Relaxed structures from a DFT study of CCHCHC adsorbed on N/Ti-terminated TiN(100)

They can include metastable forms and reference structures, such as a clean host or a free molecule. Learned potentials proposed many of the starting structures, and made any amorphous part.

A slab (C4H2N48Ti48), relaxed in rev-vdW-DF2 with the first 48 atoms held:
102
Lattice="10.7848 0 0 -4.148 9.9552 0 0 0 22.5" pbc="T T F"
N 0.01 0 6
Ti 2.084 0.415 6
N 4.158 0.83 6
Ti 6.232 1.244 6
N 8.306 1.659 6
Ti -0.405 2.074 6
N 1.669 2.489 6
Ti 3.743 2.904 6
N 5.817 3.318 6
Ti 7.891 3.733 6
N -0.82 4.148 6
Ti 1.254 4.563 6
N 3.328 4.978 6
Ti 5.402 5.392 6
N 7.476 5.807 6
Ti -1.234 6.222 6
N 0.84 6.637 6
Ti 2.914 7.052 6
N 4.988 7.466 6
Ti 7.062 7.881 6
N -1.649 8.296 6
Ti 0.425 8.711 6
N 2.499 9.126 6
Ti 4.573 9.54 6
Ti 0.01 0 8.115
N 2.084 0.415 8.115
Ti 4.158 0.83 8.115
N 6.232 1.244 8.115
Ti 8.306 1.659 8.115
N -0.405 2.074 8.115
Ti 1.669 2.489 8.115
N 3.743 2.904 8.115
Ti 5.817 3.318 8.115
N 7.891 3.733 8.115
Ti -0.82 4.148 8.115
N 1.254 4.563 8.115
Ti 3.328 4.978 8.115
N 5.402 5.392 8.115
Ti 7.476 5.807 8.115
N -1.234 6.222 8.115
Ti 0.84 6.637 8.115
N 2.914 7.052 8.115
Ti 4.988 7.466 8.115
N 7.062 7.881 8.115
Ti -1.649 8.296 8.115
N 0.425 8.711 8.115
Ti 2.499 9.126 8.115
N 4.573 9.54 8.115
Ti 2.065 0.406 10.225
N 4.154 0.833 10.237
Ti 6.228 1.259 10.194
N 8.306 1.659 10.232
Ti -0.401 2.059 10.194
N 1.673 2.486 10.237
Ti 3.762 2.913 10.225
Ti 7.876 3.738 10.215
N -0.81 4.138 10.231
Ti 1.27 4.561 10.212
N 3.33 4.98 10.24
Ti 5.408 5.389 10.239
Ti -1.24 6.223 10.218
N 0.84 6.637 10.231
Ti 2.919 7.051 10.218
Ti 7.056 7.885 10.238
N -1.651 8.293 10.24
Ti 0.409 8.712 10.213
N 2.489 9.135 10.231
Ti 4.588 9.536 10.215
N 5.818 3.325 10.272
N 7.485 5.808 10.252
N 4.979 7.466 10.252
N -4.139 9.948 10.272
Ti 4.15 0.845 12.23
Ti 8.306 1.659 12.219
Ti 1.677 2.474 12.23
Ti -0.768 4.118 12.217
Ti 3.233 4.947 12.231
Ti 0.84 6.637 12.225
Ti -1.553 8.327 12.232
Ti 2.447 9.155 12.217
N 7.949 3.689 12.34
Ti 7.632 5.681 12.269
Ti 4.832 7.593 12.269
N 4.515 9.584 12.341
Ti -0.002 0.059 12.351
N 2.092 0.406 12.387
N 6.22 1.259 12.389
N -0.393 2.059 12.389
N 3.736 2.913 12.387
Ti 5.829 3.259 12.351
N 1.252 4.555 12.392
N 5.368 5.476 12.385
N -1.215 6.211 12.393
N 2.893 7.063 12.393
N 7.096 7.798 12.383
N 0.427 8.719 12.392
C 5.855 4.999 13.61
C 6.611 8.273 13.61
C 6.324 5.897 14.562
C 6.153 7.374 14.565
H 6.668 5.463 15.508
H 5.812 7.805 15.513

A slab (C4H2N48Ti48), relaxed in rev-vdW-DF2 with the first 48 atoms held:
102
Lattice="10.7848 0 0 -4.148 9.9552 0 0 0 22.5" pbc="T T F"
N 0.01 0 6
Ti 2.084 0.415 6
N 4.158 0.83 6
Ti 6.232 1.244 6
N 8.306 1.659 6
Ti -0.405 2.074 6
N 1.669 2.489 6
Ti 3.743 2.904 6
N 5.817 3.318 6
Ti 7.891 3.733 6
N -0.82 4.148 6
Ti 1.254 4.563 6
N 3.328 4.978 6
Ti 5.402 5.392 6
N 7.476 5.807 6
Ti -1.234 6.222 6
N 0.84 6.637 6
Ti 2.914 7.052 6
N 4.988 7.466 6
Ti 7.062 7.881 6
N -1.649 8.296 6
Ti 0.425 8.711 6
N 2.499 9.126 6
Ti 4.573 9.54 6
Ti 0.01 0 8.115
N 2.084 0.415 8.115
Ti 4.158 0.83 8.115
N 6.232 1.244 8.115
Ti 8.306 1.659 8.115
N -0.405 2.074 8.115
Ti 1.669 2.489 8.115
N 3.743 2.904 8.115
Ti 5.817 3.318 8.115
N 7.891 3.733 8.115
Ti -0.82 4.148 8.115
N 1.254 4.563 8.115
Ti 3.328 4.978 8.115
N 5.402 5.392 8.115
Ti 7.476 5.807 8.115
N -1.234 6.222 8.115
Ti 0.84 6.637 8.115
N 2.914 7.052 8.115
Ti 4.988 7.466 8.115
N 7.062 7.881 8.115
Ti -1.649 8.296 8.115
N 0.425 8.711 8.115
Ti 2.499 9.126 8.115
N 4.573 9.54 8.115
N 0.009 0 10.236
Ti 2.099 0.433 10.212
N 8.303 1.661 10.246
Ti -0.404 2.076 10.207
N 5.819 3.321 10.233
Ti 7.895 3.737 10.228
N -0.814 4.149 10.236
Ti 1.266 4.546 10.213
N 3.331 4.975 10.246
Ti 5.404 5.397 10.228
N 7.483 5.816 10.227
Ti -1.233 6.213 10.196
N 0.84 6.635 10.236
Ti 2.916 7.052 10.207
N 4.987 7.472 10.236
Ti 7.052 7.878 10.196
N -1.652 8.292 10.234
Ti 0.435 8.732 10.213
Ti 4.552 9.544 10.213
N 4.152 0.821 10.281
Ti 6.2 1.238 10.251
N 1.674 2.491 10.265
Ti 3.749 2.873 10.253
N 2.5 9.131 10.265
Ti 8.395 1.681 12.238
Ti 5.921 3.474 12.204
Ti -0.83 4.168 12.23
Ti 3.316 5.069 12.239
Ti 7.498 5.839 12.222
Ti 0.818 6.635 12.216
Ti 5.012 7.467 12.23
Ti -1.666 8.273 12.211
Ti -4.131 9.936 12.216
N 2.042 0.362 12.326
Ti 1.583 2.507 12.328
N 0.392 8.652 12.326
Ti 2.547 9.053 12.328
Ti 4.069 0.693 12.424
N 6.217 1.359 12.411
N -0.394 2.08 12.404
N 3.855 2.934 12.411
N 7.924 3.757 12.403
N 1.257 4.578 12.358
N 5.412 5.432 12.403
N -1.23 6.222 12.372
N 2.915 7.064 12.404
N 7.06 7.885 12.372
N 4.586 9.549 12.359
C 6.068 0.661 13.613
C 3.269 2.529 13.613
C 5.067 0.894 14.58
C 3.868 1.695 14.58
H 5.108 0.194 15.421
H 3.207 1.463 15.421
